Relaxed structures: MoSTe on Mo0.25W0.75Te2

In the stack, the two sheets are strained by up to about 3% to share a cell.

The stack (Mo16S13Te37W9), relaxed in r2SCAN+rVV10:
75
Lattice="12.1825 0 0 -6.0912 10.5504 0 0 0 24.9019" pbc="T T F"
Te 2.028 0 6.989
Te 8.122 0 6.993
Te -1.014 1.756 6.989
Te 5.077 1.76 6.989
Te 2.03 3.517 6.993
Te 8.12 3.517 6.989
Te -1.014 5.277 6.989
Te 5.077 5.273 6.989
Te -4.061 7.034 6.992
Te 2.028 7.033 6.989
Te -1.014 8.79 6.989
Te 5.077 8.794 6.989
Mo -0.001 0 8.797
W 6.086 0.001 8.798
W 3.048 1.755 8.798
W 9.139 1.763 8.798
W -0.007 3.517 8.799
Mo 6.092 3.517 8.798
W -3.042 5.27 8.798
W 3.048 5.28 8.799
Mo 0 7.034 8.799
W 6.086 7.032 8.798
W -3.042 8.798 8.797
W 3.048 8.786 8.798
Te 2.027 0.003 10.602
Te 5.077 1.763 10.609
Te 11.164 1.755 10.606
Te 2.028 3.518 10.605
Te 8.119 3.516 10.61
Te -1.015 5.278 10.61
Te 5.079 5.271 10.609
Te -4.057 7.034 10.601
Te 2.029 7.032 10.61
Te -1.012 8.794 10.608
Te 5.078 8.79 10.603
Te 2.029 10.549 10.606
Te 5.465 0.437 14.55
Te 8.746 1.255 14.549
Te 6.4 3.687 14.548
Te -2.502 4.499 14.548
Te 0.78 5.31 14.548
Te 1.715 8.557 14.549
Te -0.154 2.065 14.554
Te 3.123 2.874 14.55
Te 4.056 6.124 14.55
Te 7.334 6.933 14.555
Te -1.566 7.741 14.551
Te 4.995 9.372 14.557
Te -3.906 10.176 14.558
Mo 0.31 0.17 16.436
Mo 3.591 0.981 16.434
Mo 6.87 1.793 16.431
Mo 10.15 2.605 16.432
Mo 1.248 3.417 16.433
Mo 4.527 4.228 16.432
Mo 7.806 5.039 16.432
Mo -1.095 5.85 16.432
Mo 2.184 6.663 16.432
Mo 5.463 7.475 16.434
Mo -3.439 8.284 16.435
Mo -0.159 9.096 16.433
Mo 3.121 9.91 16.433
S 5.465 0.441 17.894
S 8.744 1.252 17.894
S -0.159 2.064 17.894
S 3.122 2.875 17.894
S 6.401 3.686 17.894
S -2.501 4.498 17.894
S 0.779 5.311 17.894
S 4.057 6.123 17.894
S 7.338 6.933 17.894
S -1.564 7.744 17.894
S 1.716 8.555 17.895
S 4.994 9.367 17.895
S -3.907 10.179 17.895
